Relaxed crystal structures

RbSrAs (P63/mmc), relaxed in r2SCAN+rVV10:
{"group": "P6_3/mmc", "cell": {"a": 5.582, "c": 6.888}, "sites": [["Rb", "2a", 0, 0, 0], ["Sr", "2c", "1/3", "2/3", 0.25], ["As", "2d", "1/3", "2/3", 0.75]]}

RbSrAs (P-6m2), relaxed in r2SCAN+rVV10:
{"group": "P-6m2", "cell": {"a": 5.167, "c": 5.427}, "sites": [["Rb", "1a", 0, 0, 0], ["Sr", "1d", "1/3", "2/3", 0.5], ["As", "1f", "2/3", "1/3", 0.5]]}

CsSrAs (P-62m), relaxed in r2SCAN+rVV10:
{"group": "P-62m", "cell": {"a": 8.366, "c": 5.543}, "sites": [["Cs", "3g", 0.5705, 0, 0.5], ["Sr", "3f", 0.2755, 0, 0], ["As", "2c", "1/3", "2/3", 0], ["As", "1b", 0, 0, 0.5]]}
